Relaxed structures from a DFT study of Al on Ru's site at the coherent twin boundary on (10-11) in Ru (P63/mmc)

They can include metastable forms and reference structures, such as a clean host or a free molecule. Learned potentials proposed many of the starting structures, and made any amorphous part.

A guest at one site (AlRu251), relaxed in r2SCAN:
252
Lattice="0 -9.7272 0 9.465 4.8636 0 0 0 37.0777" pbc="T T T"
Ru 0 -4.648 0.805
Ru 2.705 -4.648 0.805
Ru 5.408 -4.648 0.805
Ru 8.114 -4.647 0.806
Ru 1.352 0.217 0.806
Ru 4.056 0.217 0.806
Ru 6.761 0.215 0.805
Ru 0 -7.267 1.146
Ru 2.704 -7.267 1.146
Ru 1.352 -2.403 1.146
Ru 4.056 -2.404 1.149
Ru 6.761 -2.402 1.146
Ru 5.408 2.461 1.146
Ru 8.113 2.459 1.149
Ru 1.352 -5.775 2.853
Ru 4.056 -5.772 2.856
Ru 6.76 -5.773 2.855
Ru 0 -0.909 2.851
Ru 2.704 -0.909 2.851
Ru 5.41 -0.909 2.855
Ru 8.113 -0.908 2.856
Ru 1.352 -8.391 3.204
Ru -0.001 -3.531 3.198
Ru 2.705 -3.531 3.198
Ru 5.408 -3.528 3.2
Ru 8.112 -3.533 3.201
Ru 4.057 1.331 3.201
Ru 6.761 1.335 3.2
Ru 0.001 -6.912 4.923
Ru 2.703 -6.912 4.923
Ru 5.408 -6.91 4.921
Ru 1.352 -2.044 4.921
Ru 4.056 -2.039 4.919
Ru 6.761 -2.047 4.921
Ru 8.113 2.825 4.919
Ru 6.761 -4.66 5.24
Ru 9.46 -4.664 5.239
Ru 2.709 0.199 5.239
Ru 5.408 0.204 5.24
Ru 1.352 -4.655 5.252
Ru 4.044 -4.665 5.252
Ru 8.125 0.199 5.252
Ru 0.002 -3.166 6.947
Ru 2.702 -3.166 6.947
Ru 5.41 -3.174 6.943
Ru 8.117 -3.167 6.939
Ru 4.052 1.696 6.939
Ru 6.759 1.689 6.943
Ru 1.352 -8.054 6.951
Ru 5.41 -5.753 7.332
Ru 2.734 -5.738 7.303
Ru 4.061 -0.894 7.317
Ru 6.759 -0.889 7.332
Ru 9.435 -0.875 7.303
Ru 8.108 3.969 7.317
Ru 1.352 -0.87 7.35
Ru 0.028 -9.198 9.217
Al 1.352 -6.89 9.217
Ru 4.052 -6.944 9.217
Ru 1.352 -4.269 9.217
Ru 4.058 -4.326 9.217
Ru 6.761 -4.319 9.217
Ru 2.719 -2.074 9.217
Ru 5.41 -2.073 9.217
Ru 8.117 -2.08 9.217
Ru 2.676 0.529 9.217
Ru 5.409 0.544 9.217
Ru 8.112 0.538 9.217
Ru 6.759 2.79 9.217
Ru 9.45 2.79 9.217
Ru 5.41 -5.753 11.101
Ru 2.734 -5.738 11.13
Ru 1.352 -0.87 11.083
Ru 4.061 -0.894 11.116
Ru 6.759 -0.889 11.101
Ru 9.435 -0.875 11.13
Ru 8.108 3.969 11.116
Ru 1.352 -8.054 11.482
Ru 0.002 -3.166 11.487
Ru 2.702 -3.166 11.487
Ru 5.41 -3.174 11.49
Ru 8.117 -3.167 11.494
Ru 4.052 1.696 11.494
Ru 6.759 1.689 11.49
Ru 1.352 -4.655 13.181
Ru 4.044 -4.665 13.182
Ru 6.761 -4.66 13.193
Ru 9.46 -4.664 13.195
Ru 2.709 0.199 13.195
Ru 5.408 0.204 13.193
Ru 8.125 0.199 13.182
Ru 0.001 -6.912 13.51
Ru 2.703 -6.912 13.51
Ru 5.408 -6.91 13.513
Ru 1.352 -2.044 13.512
Ru 4.056 -2.039 13.515
Ru 6.761 -2.047 13.513
Ru 8.113 2.825 13.515
Ru 1.352 -8.391 15.229
Ru -0.001 -3.531 15.236
Ru 2.705 -3.531 15.236
Ru 5.408 -3.528 15.234
Ru 8.112 -3.533 15.233
Ru 4.057 1.331 15.233
Ru 6.761 1.335 15.234
Ru 1.352 -5.775 15.58
Ru 4.056 -5.772 15.577
Ru 6.76 -5.773 15.579
Ru 0 -0.909 15.582
Ru 2.704 -0.909 15.582
Ru 5.41 -0.909 15.579
Ru 8.113 -0.908 15.577
Ru 0 -7.267 17.288
Ru 2.704 -7.267 17.288
Ru 1.352 -2.403 17.287
Ru 4.056 -2.404 17.285
Ru 6.761 -2.402 17.288
Ru 5.408 2.461 17.288
Ru 8.113 2.459 17.285
Ru 0 -4.648 17.628
Ru 2.705 -4.648 17.628
Ru 5.408 -4.648 17.628
Ru 8.114 -4.647 17.628
Ru 1.352 0.217 17.628
Ru 4.056 0.217 17.628
Ru 6.761 0.215 17.628
Ru 1.352 -6.138 19.342
Ru 4.057 -6.138 19.34
Ru 6.761 -6.137 19.343
Ru 0.001 -1.275 19.343
Ru 2.704 -1.275 19.343
Ru 5.408 -1.274 19.343
Ru 8.112 -1.275 19.34
Ru -0.001 -8.383 19.683
Ru 1.352 -3.519 19.682
Ru 4.056 -3.519 19.682
Ru 6.76 -3.518 19.684
Ru 2.705 1.344 19.683
Ru 5.409 1.345 19.684
Ru 8.113 1.345 19.682
Ru 0.001 -5.013 21.391
Ru 2.704 -5.013 21.391
Ru 5.408 -5.014 21.391
Ru 8.112 -5.014 21.389
Ru 1.352 -0.15 21.39
Ru 4.057 -0.15 21.389
Ru 6.761 -0.15 21.391
Ru 1.352 -7.255 21.737
Ru 4.056 -7.256 21.736
Ru 0 -2.392 21.737
Ru 2.705 -2.392 21.737
Ru 5.408 -2.392 21.737
Ru 8.113 -2.392 21.736
Ru 6.761 2.471 21.737
Ru 0 -8.741 23.458
Ru 1.352 -3.879 23.457
Ru 4.057 -3.878 23.458
Ru 6.761 -3.878 23.458
Ru 2.704 0.986 23.458
Ru 5.408 0.985 23.458
Ru 8.113 0.985 23.458
Ru 0 -6.124 23.779
Ru 2.705 -6.124 23.779
Ru 5.409 -6.125 23.779
Ru 1.352 -1.261 23.779
Ru 4.056 -1.261 23.778
Ru 6.761 -1.261 23.779
Ru 8.113 3.603 23.778
Ru 1.352 -7.615 25.478
Ru 4.057 -7.615 25.478
Ru 0 -2.751 25.479
Ru 2.704 -2.751 25.479
Ru 5.408 -2.751 25.478
Ru 8.113 -2.751 25.478
Ru 6.761 2.113 25.478
Ru 1.352 -5.036 25.868
Ru 4.056 -5.036 25.869
Ru 6.761 -5.036 25.869
Ru 0 -0.173 25.869
Ru 2.704 -0.173 25.869
Ru 5.409 -0.173 25.869
Ru 8.113 -0.173 25.869
Ru 1.352 -8.706 27.756
Ru 0 -6.466 27.756
Ru 2.704 -6.466 27.756
Ru 5.408 -6.466 27.756
Ru 0 -3.843 27.756
Ru 2.704 -3.843 27.756
Ru 5.409 -3.842 27.756
Ru 8.113 -3.842 27.756
Ru 1.352 -1.603 27.756
Ru 4.056 -1.602 27.756
Ru 6.761 -1.602 27.756
Ru 4.056 1.022 27.756
Ru 6.761 1.022 27.756
Ru 8.113 3.262 27.756
Ru 1.352 -5.036 29.643
Ru 4.056 -5.036 29.642
Ru 6.761 -5.036 29.643
Ru 0 -0.173 29.642
Ru 2.704 -0.173 29.642
Ru 5.409 -0.173 29.643
Ru 8.113 -0.173 29.642
Ru 1.352 -7.615 30.033
Ru 4.057 -7.615 30.033
Ru 0 -2.751 30.032
Ru 2.704 -2.751 30.032
Ru 5.408 -2.751 30.033
Ru 8.113 -2.751 30.033
Ru 6.761 2.113 30.033
Ru 0 -6.124 31.732
Ru 2.705 -6.124 31.732
Ru 5.409 -6.125 31.732
Ru 1.352 -1.261 31.732
Ru 4.056 -1.261 31.733
Ru 6.761 -1.261 31.732
Ru 8.113 3.603 31.733
Ru 0 -8.741 32.053
Ru 1.352 -3.879 32.054
Ru 4.057 -3.878 32.053
Ru 6.761 -3.878 32.053
Ru 2.704 0.986 32.053
Ru 5.408 0.985 32.053
Ru 8.113 0.985 32.053
Ru 1.352 -7.255 33.774
Ru 4.056 -7.256 33.775
Ru 0 -2.392 33.774
Ru 2.705 -2.392 33.774
Ru 5.408 -2.392 33.774
Ru 8.113 -2.392 33.775
Ru 6.761 2.471 33.774
Ru 0.001 -5.013 34.12
Ru 2.704 -5.013 34.12
Ru 5.408 -5.014 34.12
Ru 8.112 -5.014 34.122
Ru 1.352 -0.15 34.121
Ru 4.057 -0.15 34.122
Ru 6.761 -0.15 34.12
Ru -0.001 -8.383 35.828
Ru 1.352 -3.519 35.829
Ru 4.056 -3.519 35.829
Ru 6.76 -3.518 35.827
Ru 2.705 1.344 35.828
Ru 5.409 1.345 35.827
Ru 8.113 1.345 35.829
Ru 1.352 -6.138 36.169
Ru 4.057 -6.138 36.171
Ru 6.761 -6.137 36.168
Ru 0.001 -1.275 36.168
Ru 2.704 -1.275 36.168
Ru 5.408 -1.274 36.168
Ru 8.112 -1.275 36.171

A guest at one site (AlRu251), relaxed in r2SCAN:
252
Lattice="0 -9.7272 0 9.465 4.8636 0 0 0 37.0777" pbc="T T T"
Ru 0 -4.648 0.801
Ru 2.704 -4.647 0.802
Ru 5.409 -4.648 0.801
Ru 8.112 -4.647 0.799
Ru 1.352 0.216 0.799
Ru 4.056 0.216 0.799
Ru 6.761 0.216 0.799
Ru 0 -7.266 1.141
Ru 2.704 -7.264 1.142
Ru 1.352 -2.404 1.141
Ru 4.056 -2.404 1.141
Ru 6.761 -2.404 1.141
Ru 5.409 2.461 1.141
Ru 8.112 2.46 1.141
Ru 1.35 -5.775 2.844
Ru 4.059 -5.775 2.844
Ru 6.761 -5.774 2.849
Ru 5.41 -0.911 2.847
Ru 8.113 -0.91 2.849
Ru 9.464 3.953 2.847
Ru 2.704 -0.902 2.851
Ru 1.35 -8.396 3.191
Ru -0.001 -3.533 3.192
Ru 2.704 -3.523 3.2
Ru 5.409 -3.533 3.192
Ru 8.113 -3.53 3.196
Ru 4.058 1.331 3.191
Ru 6.761 1.334 3.196
Ru 0.003 -6.912 4.925
Ru 2.704 -6.899 4.914
Ru 5.405 -6.912 4.925
Ru 1.347 -2.046 4.907
Ru 4.061 -2.046 4.907
Ru 6.759 -2.045 4.913
Ru 8.115 2.818 4.913
Ru 1.351 -4.659 5.232
Ru 4.057 -4.659 5.232
Ru 6.762 -4.661 5.238
Ru 9.461 -4.662 5.231
Ru 2.704 0.202 5.235
Ru 5.413 0.201 5.231
Ru 8.112 0.203 5.238
Ru 1.35 -8.028 6.917
Ru -0.001 -3.177 6.939
Ru 2.704 -3.159 6.933
Ru 5.409 -3.177 6.939
Ru 8.118 -3.17 6.944
Ru 4.058 1.699 6.917
Ru 6.756 1.693 6.944
Ru 2.704 -5.751 7.321
Ru 0.001 -5.743 7.333
Ru 5.407 -5.743 7.333
Ru 1.351 -0.911 7.299
Ru 4.058 -0.911 7.299
Ru 6.758 -0.884 7.327
Ru 8.115 3.979 7.327
Ru 1.373 -6.928 9.217
Ru 4.036 -6.928 9.217
Ru 1.341 -4.31 9.217
Ru 4.068 -4.31 9.217
Ru 6.772 -4.311 9.217
Ru 9.449 -4.316 9.217
Ru 0.003 -2.068 9.217
Ru 2.704 -2.095 9.217
Ru 5.405 -2.068 9.217
Ru 8.113 -2.07 9.217
Al 2.704 0.546 9.217
Ru 5.425 0.548 9.217
Ru 8.101 0.553 9.217
Ru 6.76 2.794 9.217
Ru 2.704 -5.751 11.113
Ru 0.001 -5.743 11.1
Ru 5.407 -5.743 11.1
Ru 1.351 -0.911 11.134
Ru 4.058 -0.911 11.134
Ru 6.758 -0.884 11.107
Ru 8.115 3.979 11.107
Ru 1.35 -8.028 11.516
Ru -0.001 -3.177 11.494
Ru 2.704 -3.159 11.5
Ru 5.409 -3.177 11.494
Ru 8.118 -3.17 11.49
Ru 4.058 1.699 11.516
Ru 6.756 1.693 11.49
Ru 1.351 -4.659 13.201
Ru 4.057 -4.659 13.201
Ru 6.762 -4.661 13.195
Ru 9.461 -4.662 13.203
Ru 2.704 0.202 13.198
Ru 5.413 0.201 13.203
Ru 8.112 0.203 13.195
Ru 0.003 -6.912 13.508
Ru 2.704 -6.899 13.52
Ru 5.405 -6.912 13.508
Ru 1.347 -2.046 13.526
Ru 4.061 -2.046 13.526
Ru 6.759 -2.045 13.521
Ru 8.115 2.818 13.521
Ru 1.35 -8.396 15.242
Ru -0.001 -3.533 15.242
Ru 2.704 -3.523 15.233
Ru 5.409 -3.533 15.242
Ru 8.113 -3.53 15.237
Ru 4.058 1.331 15.242
Ru 6.761 1.334 15.237
Ru 1.35 -5.775 15.59
Ru 4.059 -5.775 15.59
Ru 6.761 -5.774 15.584
Ru 2.704 -0.902 15.582
Ru 5.41 -0.911 15.586
Ru 8.113 -0.91 15.584
Ru 9.464 3.953 15.586
Ru 0 -7.266 17.293
Ru 2.704 -7.264 17.291
Ru 1.352 -2.404 17.293
Ru 4.056 -2.404 17.293
Ru 6.761 -2.404 17.293
Ru 5.409 2.461 17.293
Ru 8.112 2.46 17.293
Ru 0 -4.648 17.633
Ru 2.704 -4.647 17.631
Ru 5.409 -4.648 17.633
Ru 8.112 -4.647 17.635
Ru 1.352 0.216 17.634
Ru 4.056 0.216 17.634
Ru 6.761 0.216 17.635
Ru 1.352 -6.138 19.347
Ru 4.057 -6.138 19.347
Ru 6.761 -6.137 19.347
Ru 0 -1.275 19.347
Ru 2.704 -1.273 19.345
Ru 5.408 -1.275 19.347
Ru 8.113 -1.274 19.347
Ru -0.001 -8.382 19.686
Ru 1.352 -3.519 19.688
Ru 4.056 -3.519 19.688
Ru 6.761 -3.519 19.688
Ru 2.704 1.345 19.687
Ru 5.409 1.345 19.686
Ru 8.113 1.345 19.688
Ru 0 -5.014 21.394
Ru 2.704 -5.012 21.393
Ru 5.408 -5.014 21.394
Ru 8.113 -5.013 21.394
Ru 1.351 -0.15 21.394
Ru 4.057 -0.15 21.394
Ru 6.76 -0.15 21.394
Ru 1.353 -7.256 21.741
Ru 4.055 -7.256 21.741
Ru 0 -2.392 21.74
Ru 2.704 -2.392 21.74
Ru 5.409 -2.392 21.74
Ru 8.113 -2.392 21.74
Ru 6.761 2.472 21.74
Ru 0 -8.741 23.46
Ru 1.352 -3.878 23.46
Ru 4.056 -3.878 23.46
Ru 6.761 -3.878 23.461
Ru 2.704 0.986 23.461
Ru 5.408 0.986 23.46
Ru 8.113 0.986 23.461
Ru 0 -6.124 23.781
Ru 2.704 -6.125 23.78
Ru 5.409 -6.124 23.781
Ru 1.352 -1.26 23.781
Ru 4.056 -1.26 23.781
Ru 6.761 -1.261 23.781
Ru 8.113 3.603 23.781
Ru 1.352 -7.614 25.48
Ru 4.057 -7.614 25.48
Ru 0 -2.751 25.479
Ru 2.704 -2.75 25.48
Ru 5.408 -2.751 25.479
Ru 8.113 -2.75 25.479
Ru 6.761 2.113 25.479
Ru 1.352 -5.036 25.87
Ru 4.057 -5.036 25.87
Ru 6.761 -5.036 25.87
Ru 0 -0.172 25.869
Ru 2.704 -0.173 25.87
Ru 5.409 -0.172 25.869
Ru 8.113 -0.172 25.87
Ru 1.352 -8.705 27.756
Ru 0 -6.465 27.756
Ru 2.704 -6.465 27.756
Ru 5.408 -6.465 27.756
Ru 0 -3.842 27.756
Ru 2.704 -3.842 27.756
Ru 5.409 -3.842 27.756
Ru 8.113 -3.842 27.756
Ru 1.353 -1.602 27.756
Ru 4.056 -1.602 27.756
Ru 6.761 -1.602 27.756
Ru 4.057 1.022 27.756
Ru 6.76 1.022 27.756
Ru 8.112 3.262 27.756
Ru 1.352 -5.036 29.642
Ru 4.057 -5.036 29.642
Ru 6.761 -5.036 29.641
Ru 0 -0.172 29.642
Ru 2.704 -0.173 29.641
Ru 5.409 -0.172 29.642
Ru 8.113 -0.172 29.641
Ru 1.352 -7.614 30.032
Ru 4.057 -7.614 30.032
Ru 0 -2.751 30.032
Ru 2.704 -2.75 30.031
Ru 5.408 -2.751 30.032
Ru 8.113 -2.75 30.032
Ru 6.761 2.113 30.032
Ru 0 -6.124 31.73
Ru 2.704 -6.125 31.731
Ru 5.409 -6.124 31.73
Ru 1.352 -1.26 31.73
Ru 4.056 -1.26 31.73
Ru 6.761 -1.261 31.73
Ru 8.113 3.603 31.73
Ru 0 -8.741 32.051
Ru 1.352 -3.878 32.051
Ru 4.056 -3.878 32.051
Ru 6.761 -3.878 32.051
Ru 2.704 0.986 32.05
Ru 5.408 0.986 32.051
Ru 8.113 0.986 32.051
Ru 1.353 -7.256 33.77
Ru 4.055 -7.256 33.77
Ru 0 -2.392 33.771
Ru 2.704 -2.392 33.772
Ru 5.409 -2.392 33.771
Ru 8.113 -2.392 33.771
Ru 6.761 2.472 33.771
Ru 0 -5.014 34.117
Ru 2.704 -5.012 34.118
Ru 5.408 -5.014 34.117
Ru 8.113 -5.013 34.117
Ru 1.351 -0.15 34.118
Ru 4.057 -0.15 34.118
Ru 6.76 -0.15 34.117
Ru -0.001 -8.382 35.825
Ru 1.352 -3.519 35.824
Ru 4.056 -3.519 35.824
Ru 6.761 -3.519 35.823
Ru 2.704 1.345 35.824
Ru 5.409 1.345 35.825
Ru 8.113 1.345 35.823
Ru 1.352 -6.138 36.165
Ru 4.057 -6.138 36.165
Ru 6.761 -6.137 36.164
Ru 0 -1.275 36.165
Ru 2.704 -1.273 36.166
Ru 5.408 -1.275 36.165
Ru 8.113 -1.274 36.164

A guest at one site (AlRu251), relaxed in r2SCAN:
252
Lattice="0 -9.7272 0 9.465 4.8636 0 0 0 37.0777" pbc="T T T"
Ru 0 -4.65 0.805
Ru 2.704 -4.652 0.804
Ru 5.408 -4.65 0.805
Ru 8.112 -4.651 0.805
Ru 1.352 0.212 0.802
Ru 4.056 0.212 0.802
Ru 6.761 0.213 0.805
Ru 2.704 -7.265 1.148
Ru 1.352 -2.409 1.143
Ru 4.057 -2.409 1.143
Ru 6.758 -2.405 1.146
Ru 9.463 -2.407 1.145
Ru 5.41 2.457 1.145
Ru 8.115 2.459 1.146
Ru 1.352 -5.78 2.85
Ru 4.057 -5.78 2.85
Ru 6.762 -5.773 2.851
Ru 0.001 -0.907 2.856
Ru 2.704 -0.91 2.852
Ru 5.408 -0.907 2.856
Ru 8.112 -0.91 2.851
Ru 1.347 -8.402 3.195
Ru 0.009 -3.538 3.204
Ru 2.704 -3.525 3.208
Ru 5.4 -3.538 3.204
Ru 8.116 -3.53 3.198
Ru 4.061 1.325 3.195
Ru 6.758 1.334 3.198
Ru 0.001 -6.909 4.926
Ru 2.704 -6.931 4.915
Ru 5.408 -6.909 4.926
Ru 1.353 -2.044 4.922
Ru 4.056 -2.044 4.922
Ru 6.762 -2.046 4.918
Ru 8.111 2.817 4.918
Ru 1.335 -4.66 5.234
Ru 4.073 -4.66 5.234
Ru 6.759 -4.663 5.239
Ru 9.461 -4.666 5.237
Ru 2.704 0.211 5.248
Ru 5.412 0.198 5.237
Ru 8.115 0.201 5.239
Ru 1.35 -8.05 6.928
Ru 5.411 -3.17 6.938
Ru 8.109 -3.169 6.941
Ru 4.058 1.677 6.928
Ru 6.764 1.695 6.941
Ru 9.462 1.694 6.938
Ru 2.704 -3.123 6.963
Al 2.704 -5.684 7.304
Ru 5.427 -5.738 7.325
Ru 1.344 -0.88 7.334
Ru 4.064 -0.88 7.334
Ru 6.772 -0.881 7.33
Ru 9.446 -0.874 7.325
Ru 8.102 3.982 7.33
Ru 0.003 -9.18 9.215
Ru 1.381 -6.937 9.203
Ru 4.028 -6.937 9.203
Ru 6.757 -4.32 9.223
Ru 2.704 -2.069 9.225
Ru 5.42 -2.064 9.216
Ru 8.115 -2.081 9.218
Ru 2.704 0.55 9.238
Ru 5.405 0.547 9.215
Ru 8.117 0.544 9.223
Ru 6.759 2.783 9.218
Ru 9.453 2.799 9.216
Ru 1.351 -4.284 9.267
Ru 4.058 -4.284 9.267
Ru 0.004 -5.758 11.101
Ru 5.405 -5.758 11.101
Ru 2.704 -5.732 11.094
Ru 1.346 -0.885 11.106
Ru 4.063 -0.885 11.106
Ru 6.758 -0.886 11.108
Ru 8.115 3.978 11.108
Ru 1.351 -8.034 11.486
Ru 0.003 -3.18 11.482
Ru 2.704 -3.164 11.495
Ru 5.406 -3.18 11.482
Ru 8.114 -3.168 11.496
Ru 4.058 1.693 11.486
Ru 6.759 1.696 11.496
Ru 1.351 -4.662 13.197
Ru 4.058 -4.662 13.197
Ru 6.758 -4.659 13.191
Ru 9.464 -4.661 13.194
Ru 2.704 0.217 13.184
Ru 5.41 0.203 13.194
Ru 8.115 0.204 13.191
Ru 0 -6.908 13.513
Ru 2.704 -6.903 13.51
Ru 5.409 -6.908 13.513
Ru 1.351 -2.041 13.518
Ru 4.058 -2.041 13.518
Ru 6.76 -2.042 13.515
Ru 8.113 2.821 13.515
Ru 1.352 -8.391 15.233
Ru 0.001 -3.529 15.235
Ru 2.704 -3.528 15.234
Ru 5.407 -3.529 15.235
Ru 8.112 -3.53 15.234
Ru 4.057 1.336 15.233
Ru 6.762 1.334 15.234
Ru 1.353 -5.771 15.582
Ru 4.056 -5.771 15.582
Ru 6.76 -5.771 15.581
Ru 0.001 -0.907 15.58
Ru 2.704 -0.907 15.576
Ru 5.408 -0.907 15.58
Ru 8.114 -0.907 15.581
Ru 0 -7.267 17.288
Ru 2.704 -7.265 17.288
Ru 1.352 -2.403 17.287
Ru 4.057 -2.403 17.287
Ru 6.761 -2.402 17.288
Ru 5.408 2.46 17.288
Ru 8.113 2.462 17.288
Ru -0.001 -4.647 17.629
Ru 2.704 -4.647 17.629
Ru 5.409 -4.647 17.629
Ru 8.113 -4.647 17.63
Ru 1.353 0.217 17.629
Ru 4.056 0.217 17.629
Ru 6.761 0.217 17.63
Ru 1.352 -6.138 19.343
Ru 4.057 -6.138 19.343
Ru 6.761 -6.137 19.343
Ru 0 -1.274 19.342
Ru 2.704 -1.273 19.343
Ru 5.408 -1.274 19.342
Ru 8.113 -1.274 19.343
Ru 0 -8.382 19.683
Ru 1.353 -3.518 19.684
Ru 4.056 -3.518 19.684
Ru 6.761 -3.518 19.684
Ru 2.704 1.345 19.683
Ru 5.409 1.345 19.683
Ru 8.113 1.345 19.684
Ru 0 -5.014 21.39
Ru 2.704 -5.013 21.391
Ru 5.408 -5.014 21.39
Ru 8.113 -5.013 21.391
Ru 1.352 -0.15 21.39
Ru 4.056 -0.15 21.39
Ru 6.761 -0.15 21.391
Ru 1.352 -7.256 21.738
Ru 4.056 -7.256 21.738
Ru 0 -2.392 21.737
Ru 2.704 -2.393 21.736
Ru 5.409 -2.392 21.737
Ru 8.113 -2.392 21.738
Ru 6.76 2.472 21.738
Ru 0 -8.742 23.458
Ru 1.352 -3.878 23.458
Ru 4.056 -3.878 23.458
Ru 6.761 -3.878 23.458
Ru 2.704 0.986 23.459
Ru 5.408 0.985 23.458
Ru 8.113 0.985 23.458
Ru 0 -6.125 23.779
Ru 2.704 -6.125 23.779
Ru 5.409 -6.125 23.779
Ru 1.352 -1.261 23.779
Ru 4.056 -1.261 23.779
Ru 6.76 -1.261 23.779
Ru 8.113 3.603 23.779
Ru 1.352 -7.615 25.478
Ru 4.056 -7.615 25.478
Ru 0 -2.752 25.478
Ru 2.704 -2.752 25.478
Ru 5.408 -2.752 25.478
Ru 8.113 -2.751 25.478
Ru 6.761 2.112 25.478
Ru 1.352 -5.037 25.868
Ru 4.056 -5.037 25.868
Ru 6.76 -5.037 25.869
Ru 0 -0.174 25.869
Ru 2.704 -0.174 25.869
Ru 5.409 -0.174 25.869
Ru 8.113 -0.173 25.869
Ru 1.352 -8.707 27.755
Ru 0 -6.467 27.755
Ru 2.704 -6.467 27.755
Ru 5.408 -6.467 27.755
Ru 0 -3.843 27.755
Ru 2.704 -3.843 27.756
Ru 5.408 -3.843 27.755
Ru 8.113 -3.843 27.755
Ru 1.352 -1.603 27.755
Ru 4.057 -1.603 27.755
Ru 6.761 -1.603 27.755
Ru 4.057 1.02 27.755
Ru 6.761 1.02 27.755
Ru 8.113 3.261 27.755
Ru 1.352 -5.038 29.642
Ru 4.056 -5.038 29.642
Ru 6.76 -5.038 29.642
Ru 0 -0.174 29.642
Ru 2.704 -0.174 29.641
Ru 5.409 -0.174 29.642
Ru 8.113 -0.174 29.642
Ru 1.352 -7.616 30.032
Ru 4.056 -7.616 30.032
Ru 0 -2.752 30.033
Ru 2.704 -2.754 30.033
Ru 5.409 -2.752 30.033
Ru 8.113 -2.753 30.032
Ru 6.761 2.111 30.032
Ru 0 -6.126 31.732
Ru 2.704 -6.127 31.732
Ru 5.408 -6.126 31.732
Ru 1.352 -1.262 31.731
Ru 4.057 -1.262 31.731
Ru 6.761 -1.263 31.731
Ru 8.113 3.601 31.731
Ru 0 -8.743 32.053
Ru 1.353 -3.88 32.052
Ru 4.056 -3.88 32.052
Ru 6.761 -3.88 32.052
Ru 2.704 0.983 32.052
Ru 5.409 0.984 32.053
Ru 8.113 0.984 32.052
Ru 1.352 -7.259 33.773
Ru 4.057 -7.259 33.773
Ru 0 -2.394 33.774
Ru 2.704 -2.394 33.773
Ru 5.409 -2.394 33.774
Ru 8.113 -2.394 33.772
Ru 6.761 2.47 33.772
Ru -0.001 -5.016 34.121
Ru 2.704 -5.015 34.119
Ru 5.409 -5.016 34.121
Ru 8.113 -5.016 34.119
Ru 1.352 -0.153 34.12
Ru 4.056 -0.153 34.12
Ru 6.761 -0.152 34.119
Ru 0 -8.384 35.828
Ru 1.352 -3.522 35.827
Ru 4.057 -3.522 35.827
Ru 6.761 -3.522 35.827
Ru 2.704 1.342 35.827
Ru 5.408 1.343 35.828
Ru 8.112 1.342 35.827
Ru 1.352 -6.141 36.168
Ru 4.056 -6.141 36.168
Ru 6.76 -6.14 36.167
Ru 0.001 -1.278 36.17
Ru 2.704 -1.278 36.167
Ru 5.408 -1.278 36.17
Ru 8.113 -1.276 36.167
